Relaxed structures from a DFT study of Cl on O's site in amorphous InGaZnO4 of low density (5.24 g/cm³)

They can include metastable forms and reference structures, such as a clean host or a free molecule. Learned potentials proposed many of the starting structures, and made any amorphous part.

A periodic cell (ClGa24In24O95Zn24, charge +1), relaxed in r2SCAN:
168
Lattice="13.1922 0 0 0 13.1922 0 0 0 13.1922" pbc="T T T"
O 3.759 1.92 0.094
Ga 8.278 0.766 0.379
O 9.982 6.785 0.398
O 6.12 8.266 0.404
O 12.384 11.791 0.43
O 11.537 2.698 0.482
In 11.613 0.541 0.572
O 2.78 12.714 0.618
Zn 12.951 3.95 0.857
O 7.197 5.442 0.883
O 0.534 0.861 1.145
Ga 9.937 3.336 1.165
O 12.924 5.922 1.243
O 8.505 2.261 1.429
O 1.456 9.83 1.535
Zn 7.257 11.201 1.455
In 1.071 11.907 1.585
Zn 4.422 6.281 1.716
O 5.41 12.104 1.693
O 8.397 12.726 1.744
O 3.314 4.623 1.768
O 2.707 7.317 1.996
In 4.183 0.568 2.072
In 10.905 6.488 2.224
Zn 5.945 8.615 2.311
Zn 1.045 2.139 2.49
O 10.322 4.485 2.539
In 1.521 5.678 2.498
O 10.971 0.463 2.59
Ga 7.464 5.908 2.619
O 4.277 9.562 2.671
Ga 2.564 8.973 2.791
O 0.443 3.886 2.874
O 7.217 9.923 2.909
O 2.823 1.85 3.032
O 5.486 2.006 2.969
Zn 7.357 2.422 2.963
O 5.789 6.72 2.993
Zn 4.084 3.375 3.092
O 8.921 6.963 3.134
Ga 9.275 0.003 3.341
O 0.106 11.888 3.403
O 3.105 12.343 3.437
O 7.27 4.308 3.533
O 11.975 7.542 3.678
In 4.865 11.227 3.724
Ga 12.294 0.148 3.852
Zn 8.367 8.747 3.954
O 0.4 1.424 4.274
O 8.642 1.503 4.269
Zn 10.072 4.586 4.428
O 6.039 12.816 4.405
O 1.377 6.234 4.499
O 1.806 9.231 4.456
O 9.126 11.758 4.494
Zn 11.49 9.037 4.649
O 4.123 4.395 4.692
Zn 5.052 6.058 4.746
In 2.322 0.505 4.802
Zn 0.765 10.803 4.881
Zn 5.442 1.325 4.992
In 0.045 3.402 5.008
O 11.879 4.98 5.027
Ga 12.818 6.511 4.981
O 11.278 0.077 5.312
O 9.75 9.245 5.342
Ga 7.217 4.168 5.35
O 4.289 7.684 5.399
O 7.281 8.078 5.424
In 7.31 11.582 5.524
O 5.551 10.434 5.58
In 2.301 7.672 5.749
O 3.705 1.636 5.849
O 8.904 4.767 5.829
O 12.291 10.264 5.831
Zn 10.619 11.479 5.776
O 6.695 2.541 5.957
Ga 5.684 8.68 6.027
O 1.555 12.165 6.018
Ga 8.227 1.504 6.105
Ga 3.467 3.473 6.14
O 6.339 5.57 6.172
Zn 8.133 6.544 6.21
O 1.662 3.801 6.263
O 0.11 7.426 6.562
O 12.375 2.717 6.831
O 7.645 13.152 6.857
In 11.309 1.039 7.117
Ga 9.354 9.088 7.135
O 9.457 2.206 7.342
O 8.022 10.407 7.424
Zn 12.487 9.113 7.525
O 10.416 12.361 7.63
O 4.31 3.932 7.689
O 9.057 7.36 7.669
O 2.585 7.169 7.832
Ga 1.26 12.05 7.784
Zn 0.63 3.424 7.863
Zn 6.02 4.879 7.935
O 5.643 8.582 7.909
Ga 0.872 6.63 8.166
O 13.102 0.089 8.276
O 10.724 9.629 8.277
Zn 8.532 12.309 8.294
O 0.391 10.559 8.544
Ga 9.195 3.493 8.682
Ga 6.877 9.682 8.726
O 2.826 12.462 8.651
O 7.769 4.677 8.757
O 0.297 5.085 8.904
Zn 2.876 1.088 9.121
In 11.683 11.585 9.09
In 4.225 7.699 9.166
O 13.088 7.818 9.211
O 1.393 2.317 9.282
O 10.342 4.875 9.466
O 5.093 5.776 9.514
In 8.804 6.478 9.532
O 6.102 11.072 9.603
In 4.019 3.894 9.712
O 3.114 9.452 9.652
Ga 13.031 1.187 9.837
In 4.076 11.293 9.802
O 4.384 1.864 9.886
Zn 11.887 6.269 9.923
O 8.004 8.808 9.885
O 11.456 0.192 10.228
O 9.462 2.411 10.212
In 1.105 9.205 10.184
Zn 9.918 9.375 10.171
O 8.574 12.557 10.164
O 10.446 7.425 10.636
Ga 9.738 0.657 10.736
O 12.433 2.673 10.714
O 11.449 10.45 10.789
In 0.778 4.03 10.863
O 2.66 4.729 11.001
O 5.387 8.006 11.001
Zn 6.95 12.136 11.183
Cl 1.313 0.114 11.305
In 10.792 3.753 11.268
O 7.825 6.395 11.449
O 4.607 12.547 11.397
In 5.86 5.764 11.517
O 12.443 5.332 11.621
In 5.181 1.52 11.739
O 5.187 3.771 11.709
In 7.265 8.969 11.944
O 0.912 10.421 11.87
O 1.491 7.769 11.956
O 6.947 0.679 12.33
O 9.236 9.417 12.277
Ga 10.442 8.093 12.412
Ga 12.293 10.453 12.397
O 9.858 0.622 12.596
Zn 13.146 6.875 12.722
Ga 4.546 8.076 12.655
O 6.647 10.884 12.689
O 9.469 4.167 12.752
O 3.574 9.605 12.784
In 3.386 4.118 12.92
O 4.31 6.241 12.923
O 1.357 3.172 12.961
Ga 8.584 5.733 13.003
O 12.085 8.656 12.979
Ga 1.77 9.229 13.028
Ga 1.978 1.281 13.171
In 4.532 11.423 13.158

A periodic cell (ClGa24In24O95Zn24, charge +1), relaxed in HSE06:
168
Lattice="13.1922 0 0 0 13.1922 0 0 0 13.1922" pbc="T T T"
O 3.755 1.922 0.083
Ga 8.276 0.781 0.377
O 9.989 6.762 0.381
O 6.109 8.279 0.377
O 12.375 11.792 0.411
In 11.601 0.534 0.592
O 11.55 2.671 0.559
O 2.773 12.716 0.641
Zn 12.959 3.94 0.875
O 7.21 5.44 0.865
O 0.529 0.854 1.141
Ga 9.948 3.335 1.175
O 12.932 5.913 1.248
O 8.505 2.276 1.418
O 1.464 9.841 1.518
Zn 7.255 11.216 1.452
In 1.042 11.906 1.552
Zn 4.402 6.285 1.698
O 5.397 12.1 1.683
O 8.396 12.74 1.74
O 3.307 4.624 1.755
O 2.692 7.316 2.008
In 4.181 0.551 2.098
In 10.879 6.484 2.216
Zn 5.935 8.617 2.29
Zn 1.042 2.121 2.503
O 10.319 4.493 2.546
In 1.52 5.675 2.5
O 10.979 0.418 2.604
Ga 7.457 5.907 2.599
O 4.273 9.562 2.692
Ga 2.561 8.979 2.783
O 0.467 3.881 2.893
O 7.211 9.919 2.889
O 2.822 1.836 3.024
O 5.482 1.995 2.966
Zn 7.354 2.427 2.954
O 5.782 6.715 2.969
Zn 4.073 3.367 3.092
O 8.904 6.977 3.092
Ga 9.272 13.182 3.343
O 0.142 11.896 3.393
O 7.262 4.314 3.521
O 3.16 12.354 3.484
O 11.939 7.498 3.695
In 4.894 11.22 3.725
Ga 12.309 0.132 3.86
Zn 8.347 8.74 3.95
O 0.411 1.41 4.285
O 8.653 1.497 4.262
Zn 10.12 4.565 4.449
O 6.06 12.806 4.406
O 1.376 6.242 4.494
O 1.809 9.221 4.452
O 9.122 11.763 4.513
Zn 11.462 9.015 4.644
O 4.123 4.393 4.692
Zn 5.061 6.06 4.739
In 2.332 0.495 4.812
Zn 0.774 10.801 4.883
Zn 5.453 1.317 4.988
In 0.079 3.383 5.019
Ga 12.822 6.491 4.985
O 11.915 4.946 5.057
O 11.308 0.06 5.325
Ga 7.23 4.172 5.333
O 4.29 7.675 5.425
O 7.263 8.063 5.416
O 9.733 9.23 5.353
In 7.313 11.599 5.545
O 5.575 10.434 5.576
In 2.304 7.669 5.737
O 3.71 1.636 5.833
O 8.907 4.781 5.806
O 12.288 10.245 5.804
Zn 10.626 11.475 5.786
O 6.717 2.545 5.937
Ga 5.683 8.684 6.03
O 1.549 12.169 6.03
Ga 8.24 1.508 6.094
Ga 3.482 3.467 6.142
O 6.341 5.552 6.167
Zn 8.122 6.543 6.223
O 1.679 3.787 6.271
O 0.108 7.415 6.559
O 12.4 2.689 6.829
O 7.657 13.166 6.859
In 11.325 1.03 7.114
Ga 9.342 9.089 7.144
O 9.479 2.207 7.324
O 8.024 10.414 7.433
Zn 12.488 9.125 7.517
O 10.431 12.365 7.645
O 4.312 3.906 7.704
O 9.008 7.376 7.699
O 2.58 7.194 7.825
Ga 1.253 12.058 7.793
Zn 0.634 3.427 7.869
Zn 6.019 4.861 7.929
O 5.64 8.606 7.911
Ga 0.876 6.637 8.158
O 13.098 0.086 8.298
O 10.722 9.625 8.269
Zn 8.544 12.325 8.297
O 0.383 10.565 8.551
Ga 9.198 3.48 8.668
O 7.78 4.663 8.738
Ga 6.871 9.705 8.732
O 2.815 12.466 8.665
O 0.318 5.092 8.903
In 4.232 7.707 9.149
In 11.688 11.593 9.103
Zn 2.869 1.089 9.169
O 13.104 7.824 9.21
O 1.372 2.311 9.301
O 10.347 4.874 9.447
O 5.082 5.78 9.508
In 8.809 6.447 9.531
O 6.084 11.101 9.581
In 4.027 3.9 9.721
O 3.123 9.457 9.657
In 4.072 11.302 9.794
Ga 13.026 1.19 9.859
O 4.382 1.877 9.908
Zn 11.896 6.291 9.925
O 7.983 8.856 9.915
O 11.455 0.199 10.231
O 9.476 2.415 10.201
In 1.123 9.2 10.175
Zn 9.906 9.369 10.165
O 8.561 12.595 10.164
O 10.427 7.424 10.631
Ga 9.743 0.665 10.747
O 12.432 2.676 10.747
O 11.395 10.483 10.795
In 0.772 4.032 10.866
O 2.656 4.694 11.004
O 5.381 8.005 10.984
In 10.793 3.77 11.233
Zn 6.931 12.164 11.171
Cl 1.317 0.118 11.32
O 7.824 6.332 11.418
O 4.591 12.548 11.395
In 5.847 5.778 11.508
O 12.449 5.343 11.603
O 5.182 3.788 11.713
In 5.178 1.536 11.75
O 0.887 10.415 11.845
O 1.488 7.785 11.956
In 7.254 9.007 11.951
O 6.936 0.702 12.336
O 9.218 9.399 12.311
Ga 10.425 8.087 12.412
Ga 12.272 10.449 12.382
O 9.86 0.632 12.604
Ga 4.54 8.088 12.63
Zn 13.147 6.878 12.732
O 6.633 10.905 12.676
O 9.517 4.162 12.751
O 3.575 9.619 12.78
In 3.383 4.11 12.919
O 4.304 6.257 12.904
O 1.36 3.173 12.973
Ga 8.591 5.708 12.981
O 12.069 8.657 12.959
Ga 1.769 9.249 13.011
Ga 1.979 1.286 13.184
In 4.525 11.438 13.15

A periodic cell (ClGa24In24O95Zn24, charge -1), relaxed in r2SCAN:
168
Lattice="13.1922 0 0 0 13.1922 0 0 0 13.1922" pbc="T T T"
In 4.614 11.299 0.002
O 3.853 1.842 0.2
Ga 8.418 0.762 0.311
O 9.92 6.829 0.42
O 6.104 8.242 0.385
In 11.765 0.523 0.485
O 2.854 12.462 0.529
O 12.342 11.658 0.603
O 11.61 2.642 0.687
O 0.746 0.795 0.938
O 7.194 5.422 0.915
Zn 12.888 4.03 0.956
Ga 10.001 3.309 1.223
O 12.866 6.01 1.32
O 8.556 2.238 1.409
Zn 7.324 11.212 1.444
O 1.467 9.779 1.553
In 1.108 11.875 1.627
Zn 4.494 6.236 1.674
O 5.473 12.104 1.698
O 8.505 12.706 1.661
O 3.411 4.6 1.78
In 4.201 0.578 1.997
O 2.763 7.283 1.994
In 10.894 6.509 2.228
Zn 1.146 2.121 2.271
Zn 5.974 8.606 2.294
O 11.043 0.418 2.541
In 1.58 5.622 2.454
O 10.316 4.505 2.58
Ga 7.492 5.907 2.64
O 4.302 9.565 2.626
Ga 2.599 8.938 2.789
Zn 7.388 2.413 2.925
O 0.535 3.839 2.893
O 7.262 9.907 2.872
O 2.858 1.818 3.031
O 5.532 1.978 2.961
O 5.816 6.721 2.991
Zn 4.117 3.334 3.087
O 8.932 6.982 3.144
Ga 9.343 -0.001 3.279
O 3.1 12.313 3.371
O 7.297 4.295 3.527
O 0.184 11.886 3.48
In 4.878 11.235 3.689
O 11.941 7.485 3.755
Ga 12.315 0.138 3.854
Zn 8.419 8.775 3.948
O 0.452 1.393 4.169
O 8.681 1.488 4.223
O 9.146 11.744 4.409
O 6.067 12.792 4.392
Zn 10.135 4.557 4.478
O 1.41 6.224 4.46
O 1.86 9.235 4.461
O 4.136 4.357 4.694
Zn 5.029 6.028 4.707
Zn 11.576 9.013 4.703
In 2.332 0.474 4.76
Zn 5.463 1.312 4.939
In 0.103 3.299 5.011
Ga 12.856 6.432 4.98
Zn 0.862 10.827 4.976
O 11.941 4.889 5.071
O 11.286 0.097 5.315
Ga 7.228 4.164 5.342
O 9.805 9.297 5.339
O 4.294 7.669 5.359
O 7.308 8.091 5.388
O 5.574 10.414 5.54
In 7.349 11.558 5.48
In 2.305 7.651 5.737
Zn 10.643 11.458 5.695
O 3.737 1.597 5.779
O 8.913 4.772 5.831
O 6.712 2.528 5.915
O 12.367 10.255 5.852
Ga 5.697 8.657 5.981
Ga 8.238 1.489 6.052
Ga 3.486 3.404 6.131
O 6.344 5.584 6.123
O 1.73 12.144 6.132
Zn 8.141 6.554 6.186
O 1.688 3.75 6.302
O 0.137 7.379 6.551
O 12.433 2.598 6.845
O 7.687 13.13 6.806
Ga 9.406 9.113 7.133
In 11.22 0.993 7.2
O 9.409 2.249 7.308
O 8.019 10.377 7.405
O 10.372 12.19 7.519
O 9.087 7.38 7.618
Zn 12.543 9.125 7.554
O 4.353 3.874 7.658
O 2.599 7.139 7.808
Zn 0.662 3.357 7.908
Zn 5.964 4.94 7.895
O 5.657 8.509 7.864
Ga 1.318 12.118 7.901
Ga 0.891 6.583 8.158
O 13.061 0.028 8.271
O 10.761 9.588 8.311
Zn 8.542 12.263 8.265
Ga 9.117 3.57 8.608
O 0.417 10.552 8.57
O 7.726 4.79 8.681
Ga 6.868 9.631 8.685
O 0.291 5.056 8.9
In 4.223 7.667 9.148
In 11.684 11.639 9.054
O 2.636 12.526 9.1
O 13.132 7.816 9.191
O 1.249 2.27 9.448
O 10.313 4.94 9.356
O 11.026 0.66 9.479
O 5.034 5.73 9.489
In 8.776 6.544 9.497
O 3.152 9.43 9.64
O 6.092 11.003 9.574
In 4.007 3.735 9.663
Ga 12.813 1.318 9.75
In 4.089 11.307 9.834
Zn 11.89 6.316 9.865
O 8 8.762 9.853
O 4.36 1.732 9.959
O 8.473 12.649 10.111
Zn 2.586 0.964 10.243
O 9.173 2.627 10.247
In 1.146 9.21 10.179
Zn 9.923 9.408 10.178
Ga 9.56 0.851 10.612
O 10.429 7.448 10.601
O 12.298 2.726 10.842
O 11.344 10.617 10.813
O 2.676 4.614 10.915
In 0.723 4.039 10.986
O 5.408 7.962 10.978
In 10.688 3.887 11.181
Zn 6.907 12.142 11.174
O 7.824 6.327 11.442
Cl 13.111 12.99 11.366
In 5.843 5.705 11.453
O 4.757 12.48 11.452
O 12.355 5.431 11.574
O 5.196 3.735 11.715
In 5.259 1.539 11.8
In 7.255 8.932 11.924
O 0.901 10.38 11.887
O 1.495 7.737 11.966
O 9.221 9.398 12.238
O 7.053 0.703 12.306
Ga 10.427 8.07 12.387
Ga 12.272 10.471 12.404
O 9.967 0.689 12.451
Ga 4.535 8.009 12.624
Ga 2.233 0.806 12.715
Zn 13.132 6.858 12.732
O 6.71 10.848 12.69
O 9.558 4.197 12.832
O 3.578 9.54 12.752
In 3.346 4.055 12.911
O 4.317 6.189 12.885
O 12.066 8.655 12.914
Ga 8.568 5.711 13.025
Ga 1.769 9.198 13.039
O 1.268 3.732 13.071

A periodic cell (ClGa24In24O95Zn24, charge -1), relaxed in HSE06:
168
Lattice="13.1922 0 0 0 13.1922 0 0 0 13.1922" pbc="T T T"
O 3.858 1.833 0.215
Ga 8.408 0.772 0.31
O 9.924 6.814 0.405
O 6.105 8.252 0.36
In 11.749 0.52 0.502
O 12.323 11.655 0.585
O 2.838 12.457 0.555
O 11.61 2.625 0.733
O 0.727 0.784 0.943
O 7.208 5.416 0.898
Zn 12.894 4.021 0.968
Ga 10 3.311 1.222
O 12.864 6.008 1.327
O 8.551 2.25 1.397
Zn 7.321 11.221 1.438
O 1.473 9.787 1.541
In 1.067 11.868 1.592
Zn 4.468 6.24 1.664
O 5.46 12.102 1.687
O 8.502 12.718 1.662
O 3.397 4.6 1.771
In 4.198 0.57 2.016
O 2.744 7.28 2.01
In 10.88 6.5 2.217
Zn 1.147 2.101 2.287
Zn 5.966 8.607 2.274
In 1.573 5.619 2.46
O 11.05 0.384 2.556
O 10.316 4.509 2.577
Ga 7.485 5.902 2.622
O 4.302 9.562 2.653
Ga 2.598 8.944 2.784
Zn 7.386 2.413 2.921
O 0.548 3.834 2.899
O 7.263 9.899 2.85
O 2.859 1.809 3.036
O 5.528 1.97 2.964
O 5.809 6.714 2.969
Zn 4.108 3.331 3.091
O 8.921 6.983 3.107
Ga 9.344 13.18 3.283
O 3.162 12.333 3.418
O 7.289 4.298 3.517
O 0.215 11.899 3.468
In 4.909 11.232 3.688
O 11.91 7.449 3.767
Ga 12.33 0.132 3.865
Zn 8.4 8.757 3.941
O 0.463 1.387 4.185
O 8.692 1.481 4.22
O 9.151 11.749 4.431
O 6.096 12.783 4.391
Zn 10.17 4.546 4.484
O 1.407 6.228 4.457
O 1.863 9.225 4.459
O 4.136 4.356 4.7
Zn 5.044 6.029 4.707
Zn 11.541 8.996 4.691
In 2.346 0.469 4.771
Zn 5.474 1.299 4.94
In 0.127 3.285 5.022
Ga 12.857 6.42 4.982
Zn 0.866 10.822 4.97
O 11.971 4.864 5.082
O 11.317 0.093 5.333
Ga 7.24 4.164 5.328
O 9.785 9.279 5.346
O 4.296 7.66 5.383
O 7.291 8.07 5.382
O 5.602 10.415 5.533
In 7.358 11.572 5.497
In 2.309 7.644 5.725
Zn 10.657 11.465 5.711
O 3.745 1.595 5.777
O 8.918 4.781 5.804
O 12.361 10.238 5.824
O 6.734 2.528 5.901
Ga 8.254 1.494 6.048
Ga 5.696 8.661 5.983
Ga 3.5 3.399 6.137
O 6.348 5.563 6.125
O 1.714 12.151 6.133
Zn 8.132 6.548 6.202
O 1.702 3.732 6.303
O 0.138 7.373 6.545
O 12.447 2.584 6.845
O 7.701 13.141 6.808
Ga 9.396 9.11 7.137
In 11.237 0.993 7.209
O 9.427 2.252 7.303
O 8.021 10.381 7.415
Zn 12.541 9.137 7.547
O 10.39 12.198 7.54
O 9.048 7.39 7.643
O 4.352 3.857 7.676
O 2.597 7.162 7.801
Zn 0.662 3.367 7.912
Zn 5.966 4.921 7.897
O 5.65 8.533 7.866
Ga 1.317 12.121 7.902
Ga 0.895 6.596 8.15
O 13.062 0.021 8.293
O 10.757 9.584 8.3
Zn 8.552 12.277 8.27
Ga 9.12 3.563 8.608
O 0.417 10.555 8.572
O 7.738 4.782 8.669
Ga 6.865 9.643 8.69
O 0.305 5.071 8.895
In 4.229 7.674 9.134
In 11.696 11.648 9.064
O 2.65 12.522 9.08
O 13.146 7.826 9.188
O 10.312 4.94 9.354
O 11.034 0.673 9.486
O 1.235 2.269 9.453
O 5.026 5.734 9.49
In 8.775 6.528 9.502
O 6.079 11.021 9.556
In 4.012 3.741 9.674
O 3.156 9.429 9.651
Ga 12.814 1.32 9.772
In 4.087 11.307 9.823
Zn 11.897 6.33 9.866
O 7.983 8.782 9.869
O 4.37 1.75 9.979
O 8.465 12.678 10.113
Zn 2.594 0.965 10.229
O 9.187 2.631 10.246
In 1.155 9.21 10.173
Zn 9.917 9.402 10.169
Ga 9.569 0.856 10.618
O 10.415 7.446 10.599
O 11.32 10.635 10.806
O 12.299 2.736 10.855
O 2.671 4.587 10.918
In 0.721 4.039 10.992
O 5.403 7.966 10.964
In 10.694 3.897 11.163
Zn 6.888 12.166 11.164
O 7.817 6.279 11.419
O 4.733 12.475 11.445
Cl 13.098 12.99 11.378
In 5.828 5.715 11.453
O 12.365 5.437 11.56
O 5.182 3.751 11.732
In 5.248 1.558 11.817
In 7.246 8.963 11.922
O 0.884 10.376 11.87
O 1.489 7.754 11.967
O 9.209 9.388 12.245
O 7.033 0.718 12.317
Ga 10.412 8.067 12.385
Ga 12.257 10.467 12.387
O 9.961 0.692 12.46
Ga 4.538 8.024 12.605
Ga 2.235 0.797 12.721
Zn 13.132 6.86 12.738
O 6.694 10.863 12.678
O 9.591 4.199 12.824
O 3.582 9.55 12.763
In 3.335 4.05 12.913
O 4.311 6.209 12.873
O 12.05 8.658 12.897
Ga 8.574 5.696 13.005
Ga 1.771 9.214 13.026
O 1.265 3.745 13.065
In 4.603 11.318 13.186
